Relaxed structures: C2/m CuAl(001) on Fm-3m NiO(100)

2 cells of CuAl(001) on 3 of NiO(100), with [1-10] along [01-3]; the film is strained by +4.3% and +2.1% in the plane and −2.3% along its normal. The learned potential PET-MAD placed the film on the substrate, for up to three pairs of terminations. DFT then relaxed up to 6 Å on each side of the interface, with the rest of the substrate held and the rest of the film rigid, and the same atoms of each slab alone.

The interface (30 Al, 30 Cu, 54 Ni and 54 O atoms), relaxed in r2SCAN+rVV10:
168
Lattice="2.9364 5.8625 0 -5.8727 5.8625 0 0 0 48" pbc="T T F"
O -1.471 4.373 7.149
O 1.465 4.373 7.149
O -4.407 7.304 7.15
O -1.47 7.304 7.15
O 1.466 7.304 7.15
O -1.471 10.235 7.149
Ni -0.003 2.907 7.164
Ni -2.939 5.839 7.161
Ni -0.003 5.839 7.161
Ni -2.939 8.77 7.164
Ni -0.003 8.77 7.164
Ni -2.939 11.701 7.161
O -0.003 2.906 9.282
Ni -1.471 4.372 9.26
Ni 1.466 4.372 9.26
O -2.938 5.838 9.278
O -0.002 5.838 9.278
Ni -4.407 7.304 9.26
Ni -1.471 7.304 9.26
Ni 1.465 7.304 9.26
O -2.939 8.769 9.282
O -0.003 8.769 9.282
Ni -1.471 10.235 9.26
O -2.938 11.7 9.278
Ni -0.001 2.906 11.364
O -1.469 4.371 11.382
O 1.467 4.371 11.382
Ni -2.938 5.838 11.363
Ni -0.001 5.837 11.363
O -4.405 7.303 11.382
O -1.469 7.303 11.382
O 1.467 7.303 11.382
Ni -2.937 8.769 11.364
Ni -0.001 8.769 11.364
O -1.469 10.234 11.382
Ni -2.938 11.7 11.363
O 0 2.906 13.473
Ni -1.468 4.371 13.473
Ni 1.468 4.371 13.473
O -2.936 5.837 13.473
O 0 5.837 13.473
Ni -4.404 7.303 13.473
Ni -1.468 7.303 13.473
Ni 1.468 7.303 13.473
O -2.936 8.768 13.473
O 0 8.768 13.473
Ni -1.468 10.234 13.473
O -2.936 11.699 13.473
Ni 0 2.911 15.547
O -1.468 4.376 15.547
O 1.468 4.376 15.547
Ni -2.936 5.842 15.547
Ni 0 5.842 15.547
O -4.404 7.308 15.547
O -1.468 7.308 15.547
O 1.468 7.308 15.547
Ni -2.936 8.773 15.547
Ni 0 8.773 15.547
O -1.468 10.239 15.547
Ni -2.936 11.704 15.547
O 0 2.916 17.622
Ni -1.468 4.381 17.622
Ni 1.468 4.381 17.622
O -2.936 5.847 17.622
O 0 5.847 17.622
Ni -4.404 7.313 17.622
Ni -1.468 7.313 17.622
Ni 1.468 7.313 17.622
O -2.936 8.778 17.622
O 0 8.778 17.622
Ni -1.468 10.244 17.622
O -2.936 11.71 17.622
Ni 0.002 2.918 19.715
O -1.469 4.381 19.708
O 1.468 4.382 19.71
Ni -2.934 5.85 19.715
Ni 0.001 5.847 19.72
O -4.405 7.312 19.708
O -1.468 7.313 19.71
O 1.47 7.314 19.709
Ni -2.936 8.779 19.72
Ni -0.001 8.776 19.714
O -1.466 10.245 19.709
Ni -2.938 11.708 19.714
O -0.005 2.914 21.812
Ni -1.466 4.389 21.787
Ni 1.468 4.385 21.817
O -2.942 5.845 21.812
O 0.001 5.852 21.81
Ni -4.402 7.321 21.787
Ni -1.469 7.316 21.817
Ni 1.467 7.314 21.789
O -2.935 8.784 21.81
O 0.005 8.785 21.807
Ni -1.47 10.245 21.789
O -2.931 11.716 21.807
O -1.477 4.385 23.828
O 1.471 4.393 23.836
O -4.413 7.317 23.828
O -1.466 7.324 23.836
O 1.467 7.322 23.845
O -1.469 10.254 23.845
Ni 0.023 2.95 23.933
Ni 2.914 5.832 23.914
Ni -2.913 5.881 23.933
Ni -0.023 8.763 23.914
Ni -0.005 5.847 23.974
Ni -2.941 8.778 23.974
Cu -1.353 1.564 25.842
Cu -1.572 4.271 25.848
Cu -4.289 4.495 25.842
Cu -4.509 7.202 25.848
Al 0.052 5.897 26.963
Al -2.884 8.828 26.963
Al 0.123 3.032 27.071
Al -2.813 5.963 27.071
Al 2.903 5.828 27.332
Al -0.033 8.759 27.332
Cu 1.417 4.329 28.628
Cu -1.271 4.577 28.628
Cu -1.519 7.26 28.628
Cu -4.207 7.509 28.628
Al 0.511 6.362 29.827
Al -2.426 9.293 29.827
Al -0.325 2.588 29.932
Cu -2.84 3.009 29.889
Al -3.261 5.519 29.932
Cu -5.776 5.941 29.889
Cu 1.426 4.354 31.15
Cu -1.247 4.593 31.211
Cu -1.511 7.285 31.15
Cu -4.183 7.524 31.211
Al -2.792 3.086 32.421
Al -5.729 6.017 32.421
Al 0.135 5.987 32.63
Al -2.802 8.919 32.63
Al 0.128 3.027 32.836
Al -2.809 5.958 32.836
Cu -1.417 1.52 34.045
Cu -4.353 4.451 34.045
Cu 1.782 4.69 34.105
Cu -1.154 7.622 34.105
Al -2.358 3.499 35.33
Al -5.294 6.43 35.33
Cu 0.165 3.083 35.369
Al -0.255 5.596 35.409
Cu -2.772 6.014 35.369
Al -3.191 8.527 35.409
Cu -1.457 1.465 36.633
Cu -4.394 4.396 36.633
Cu 1.748 4.668 36.673
Cu -1.188 7.599 36.673
Al 0.184 3.107 37.838
Al -2.752 6.038 37.838
Al -2.716 3.138 38.081
Al -5.653 6.07 38.081
Al 0.177 6.029 38.31
Al -2.76 8.96 38.31
Cu -1.378 4.474 39.614
Cu -4.314 7.406 39.614
Cu -1.038 1.884 39.661
Cu -3.974 4.816 39.661
Al 0.766 3.683 40.549
Al -2.171 6.614 40.549
Cu 0.273 6.124 40.74
Cu -2.664 9.056 40.74
Al 2.731 5.647 40.755
Al -0.205 8.578 40.755

The strained slab of C2/m CuAl(001) alone (30 Al and 30 Cu atoms), relaxed in r2SCAN+rVV10:
60
Lattice="2.9364 5.8625 0 -5.8727 5.8625 0 0 0 28" pbc="T T F"
Cu -1.638 4.205 6.646
Cu -4.574 7.137 6.645
Cu -1.269 1.644 6.693
Cu -4.204 4.575 6.693
Al 0.299 3.207 7.539
Al -2.636 6.14 7.536
Al 0.055 5.895 7.567
Al -2.883 8.827 7.566
Al 2.84 5.75 7.987
Al -0.097 8.681 7.987
Cu 1.391 4.303 9.325
Cu -1.263 4.585 9.293
Cu -1.546 7.234 9.326
Cu -4.2 7.516 9.293
Al -0.331 2.581 10.52
Cu -2.845 3.003 10.523
Al -3.267 5.513 10.52
Cu -5.781 5.934 10.523
Al 0.517 6.367 10.455
Al -2.419 9.299 10.455
Cu 1.405 4.334 11.788
Cu -1.268 4.573 11.849
Cu -1.531 7.266 11.788
Cu -4.204 7.505 11.849
Al -2.813 3.067 13.06
Al -5.749 5.998 13.06
Al 0.114 5.968 13.268
Al -2.822 8.899 13.268
Al 0.107 3.008 13.474
Al -2.829 5.939 13.474
Cu -1.437 1.5 14.683
Cu -4.374 4.431 14.683
Cu 1.762 4.671 14.743
Cu -1.175 7.602 14.743
Cu 0.144 3.064 16.007
Al -2.378 3.48 15.968
Al -0.276 5.576 16.047
Cu -2.792 5.995 16.007
Al -5.315 6.411 15.968
Al -3.212 8.507 16.047
Cu 1.728 4.649 17.311
Cu 1.458 7.308 17.271
Cu -1.209 7.58 17.311
Cu -1.478 10.239 17.271
Al 0.164 3.087 18.476
Al -2.773 6.018 18.476
Al -2.737 3.119 18.719
Al -5.673 6.05 18.719
Al 0.156 6.009 18.948
Al -2.78 8.941 18.948
Cu -1.059 1.865 20.299
Cu -1.399 4.455 20.252
Cu -3.995 4.796 20.299
Cu -4.335 7.386 20.252
Al 0.745 3.663 21.187
Al -2.191 6.595 21.187
Al 2.71 5.627 21.394
Cu 0.252 6.105 21.378
Al -0.226 8.559 21.394
Cu -2.684 9.036 21.378

The strained slab of C2/m CuAl(001) alone (30 Al and 30 Cu atoms), relaxed in r2SCAN+rVV10:
60
Lattice="2.9364 5.8625 0 -5.8727 5.8625 0 0 0 28" pbc="T T F"
Al -1.055 1.862 6.619
Cu -1.544 4.303 6.628
Al -3.991 4.794 6.619
Cu -4.48 7.234 6.628
Al 0.89 3.801 6.834
Al -2.046 6.732 6.834
Cu 2.713 5.621 7.672
Cu 0.101 5.946 7.748
Cu -0.223 8.552 7.672
Cu -2.836 8.877 7.748
Al -1.43 4.413 9.059
Al -4.367 7.344 9.059
Al 1.461 7.304 9.269
Al -1.475 10.235 9.269
Al 1.497 4.405 9.515
Al -1.439 7.336 9.515
Cu -0.062 2.849 10.687
Cu -2.734 3.121 10.733
Cu -2.999 5.78 10.687
Cu -5.671 6.052 10.733
Cu 1.515 4.427 11.996
Al -1.008 4.843 11.957
Al 1.095 6.939 12.036
Cu -1.422 7.358 11.996
Al -3.944 7.774 11.957
Al -1.841 9.87 12.036
Cu -0.105 2.822 13.257
Cu -2.778 3.06 13.318
Cu -3.041 5.753 13.257
Cu -5.714 5.992 13.318
Al 1.55 4.485 14.528
Al -1.387 7.416 14.528
Al -1.396 4.455 14.736
Al -4.333 7.386 14.736
Al -1.403 1.495 14.943
Al -4.339 4.426 14.943
Cu 0.252 3.158 16.212
Cu -0.011 5.85 16.152
Cu -2.685 6.089 16.212
Cu -2.947 8.781 16.152
Cu -1.368 1.554 17.469
Al -1.805 4.044 17.529
Cu -4.305 4.485 17.469
Al 1.993 4.911 17.47
Al -4.742 6.975 17.529
Al -0.943 7.843 17.47
Cu 0.263 3.182 18.678
Cu -0.033 5.817 18.7
Cu -2.674 6.113 18.678
Cu -2.969 8.748 18.7
Al -1.202 1.713 19.999
Al -4.138 4.645 19.999
Al 1.405 4.321 20.404
Al -1.335 4.515 20.42
Al -1.531 7.252 20.404
Al -4.271 7.446 20.42
Cu -2.925 2.922 21.299
Cu -5.862 5.854 21.299
Cu 0.352 6.199 21.392
Cu -2.584 9.13 21.392

The interface (30 Al, 30 Cu, 54 Ni and 54 O atoms), relaxed in r2SCAN+rVV10:
168
Lattice="2.9364 5.8625 0 -5.8727 5.8625 0 0 0 48" pbc="T T F"
Ni -0.003 2.907 7.184
O -1.471 4.373 7.169
O 1.465 4.373 7.169
Ni -2.939 5.839 7.181
Ni -0.003 5.839 7.181
O -4.407 7.304 7.169
O -1.47 7.304 7.169
O 1.466 7.304 7.169
Ni -2.939 8.77 7.184
Ni -0.003 8.77 7.184
O -1.471 10.235 7.169
Ni -2.939 11.701 7.181
O -0.003 2.906 9.301
Ni -1.471 4.372 9.28
Ni 1.466 4.372 9.28
O -2.938 5.838 9.298
O -0.002 5.838 9.298
Ni -4.407 7.304 9.28
Ni -1.471 7.304 9.28
Ni 1.465 7.304 9.28
O -2.939 8.769 9.301
O -0.003 8.769 9.301
Ni -1.471 10.235 9.28
O -2.938 11.7 9.298
Ni -0.001 2.906 11.383
O -1.469 4.371 11.401
O 1.467 4.371 11.401
Ni -2.938 5.838 11.382
Ni -0.001 5.837 11.382
O -4.405 7.303 11.401
O -1.469 7.303 11.401
O 1.467 7.303 11.401
Ni -2.937 8.769 11.383
Ni -0.001 8.769 11.383
O -1.469 10.234 11.401
Ni -2.938 11.7 11.382
O 0 2.906 13.492
Ni -1.468 4.371 13.492
Ni 1.468 4.371 13.492
O -2.936 5.837 13.492
O 0 5.837 13.492
Ni -4.404 7.303 13.492
Ni -1.468 7.303 13.492
Ni 1.468 7.303 13.492
O -2.936 8.768 13.492
O 0 8.768 13.492
Ni -1.468 10.234 13.492
O -2.936 11.699 13.492
Ni 0 2.911 15.567
O -1.468 4.376 15.567
O 1.468 4.376 15.567
Ni -2.936 5.842 15.567
Ni 0 5.842 15.567
O -4.404 7.308 15.567
O -1.468 7.308 15.567
O 1.468 7.308 15.567
Ni -2.936 8.773 15.567
Ni 0 8.773 15.567
O -1.468 10.239 15.567
Ni -2.936 11.704 15.567
O 0 2.916 17.641
Ni -1.468 4.381 17.641
Ni 1.468 4.381 17.641
O -2.936 5.847 17.641
O 0 5.847 17.641
Ni -4.404 7.313 17.641
Ni -1.468 7.313 17.641
Ni 1.468 7.313 17.641
O -2.936 8.778 17.641
O 0 8.778 17.641
Ni -1.468 10.244 17.641
O -2.936 11.71 17.641
Ni 0.001 2.92 19.739
O -1.468 4.385 19.728
O 1.469 4.385 19.73
Ni -0.001 5.848 19.734
Ni -2.936 5.851 19.739
O -4.404 7.316 19.728
O -1.467 7.316 19.73
O 1.469 7.316 19.728
Ni -2.938 8.78 19.734
Ni 0.002 8.784 19.734
O -1.468 10.247 19.728
Ni -2.934 11.715 19.734
O 0.003 2.926 21.833
Ni -1.466 4.391 21.834
Ni 1.47 4.391 21.811
O -2.933 5.857 21.833
O 0.004 5.858 21.825
Ni -4.403 7.322 21.834
Ni -1.466 7.322 21.811
Ni 1.468 7.322 21.806
O -2.932 8.789 21.825
O -0.003 8.784 21.827
Ni -1.468 10.253 21.806
O -2.939 11.715 21.827
O -1.466 1.471 23.847
O -4.402 4.403 23.847
O -1.465 4.399 23.854
O 1.466 4.393 23.866
O -4.401 7.33 23.854
O -1.471 7.324 23.866
Ni 0 2.927 23.972
Ni -2.91 2.958 23.959
Ni -0.022 5.835 23.963
Ni -5.847 5.889 23.959
Ni -2.936 5.858 23.972
Ni -2.958 8.766 23.963
Cu 1.658 4.573 25.846
Cu 1.297 7.139 25.832
Cu -1.278 7.504 25.846
Cu -1.64 10.07 25.832
Al -2.465 3.384 26.901
Al -5.401 6.315 26.9
Cu 0.009 2.926 26.991
Al -0.429 5.419 26.959
Cu -2.927 5.857 26.991
Al -3.365 8.351 26.959
Cu 1.591 4.504 28.291
Cu 1.362 7.202 28.276
Cu -1.345 7.435 28.291
Cu -1.575 10.133 28.276
Al 0.073 2.983 29.523
Al -2.864 5.915 29.523
Al -2.867 2.977 29.704
Al -5.803 5.908 29.704
Al 0.033 5.875 29.916
Al -2.904 8.806 29.916
Cu -1.492 4.362 31.135
Cu -4.429 7.293 31.135
Cu -1.23 1.67 31.195
Cu -4.166 4.601 31.195
Al 0.503 3.41 32.42
Al -2.433 6.341 32.42
Al 2.606 5.506 32.5
Cu 0.089 5.925 32.459
Al -0.33 8.438 32.5
Cu -2.848 8.856 32.459
Cu -1.531 4.32 33.72
Cu -4.467 7.251 33.72
Cu -1.267 1.628 33.781
Cu -4.204 4.559 33.781
Al 0.124 5.984 34.991
Al -2.812 8.915 34.991
Al 0.114 3.022 35.2
Al -2.822 5.954 35.2
Al -2.829 2.993 35.406
Al -5.765 5.925 35.406
Cu 1.495 4.408 36.617
Cu -1.173 4.672 36.633
Cu -1.441 7.339 36.617
Cu -4.109 7.603 36.633
Al -0.261 2.652 37.929
Cu -2.779 3.074 37.898
Al -3.197 5.583 37.929
Cu -5.715 6.005 37.898
Al 0.572 6.414 37.867
Al -2.365 9.346 37.867
Cu 1.492 4.397 39.221
Cu -1.445 7.328 39.221
Cu -1.176 4.67 39.255
Cu -4.113 7.601 39.255
Al -2.779 3.065 40.441
Al -5.715 5.996 40.441
Al 0.02 2.931 40.698
Al -2.917 5.862 40.698
Al 0.307 6.145 40.67
Al -2.63 9.076 40.67

The strained slab of C2/m CuAl(001) alone (30 Al and 30 Cu atoms), relaxed in r2SCAN+rVV10:
60
Lattice="2.9364 5.8625 0 -5.8727 5.8625 0 0 0 28" pbc="T T F"
Cu 1.759 4.672 6.578
Cu 1.225 7.07 6.572
Cu -1.177 7.603 6.578
Cu -1.712 10.001 6.572
Al -2.451 3.402 7.495
Al -0.416 5.43 7.55
Al -5.388 6.333 7.495
Al -3.352 8.362 7.55
Cu 0.024 2.941 7.678
Cu -2.912 5.872 7.678
Cu 1.594 4.505 9.018
Cu 1.379 7.23 9.015
Cu -1.342 7.436 9.018
Cu -1.557 10.162 9.015
Al 0.077 2.997 10.206
Al -2.86 5.928 10.206
Al -2.853 3.005 10.371
Al -5.79 5.936 10.371
Al 0.031 5.871 10.583
Al -2.906 8.803 10.583
Cu -1.493 4.378 11.823
Cu -4.429 7.309 11.823
Cu -1.23 1.686 11.883
Cu -4.166 4.617 11.883
Al 0.502 3.426 13.107
Cu 0.089 5.941 13.146
Al -2.434 6.357 13.107
Cu -2.848 8.872 13.146
Al 2.606 5.522 13.187
Al -0.331 8.454 13.187
Cu -1.531 4.336 14.407
Cu -4.468 7.267 14.407
Cu -1.268 1.644 14.468
Cu -4.204 4.575 14.468
Al 0.124 6 15.678
Al -2.813 8.931 15.678
Al 0.114 3.038 15.887
Al -2.822 5.97 15.887
Al -2.829 3.009 16.093
Al -5.766 5.941 16.093
Cu 1.495 4.424 17.304
Cu -1.173 4.688 17.32
Cu -1.441 7.355 17.304
Cu -4.109 7.619 17.32
Al -0.261 2.668 18.616
Cu -2.779 3.09 18.586
Al -3.197 5.599 18.616
Cu -5.715 6.021 18.586
Al 0.571 6.43 18.554
Al -2.365 9.362 18.554
Cu 1.491 4.413 19.908
Cu -1.177 4.686 19.942
Cu -1.445 7.344 19.908
Cu -4.113 7.617 19.942
Al -2.779 3.081 21.128
Al -5.715 6.012 21.128
Al 0.02 2.947 21.385
Al -2.917 5.878 21.385
Al 0.306 6.161 21.357
Al -2.63 9.092 21.357
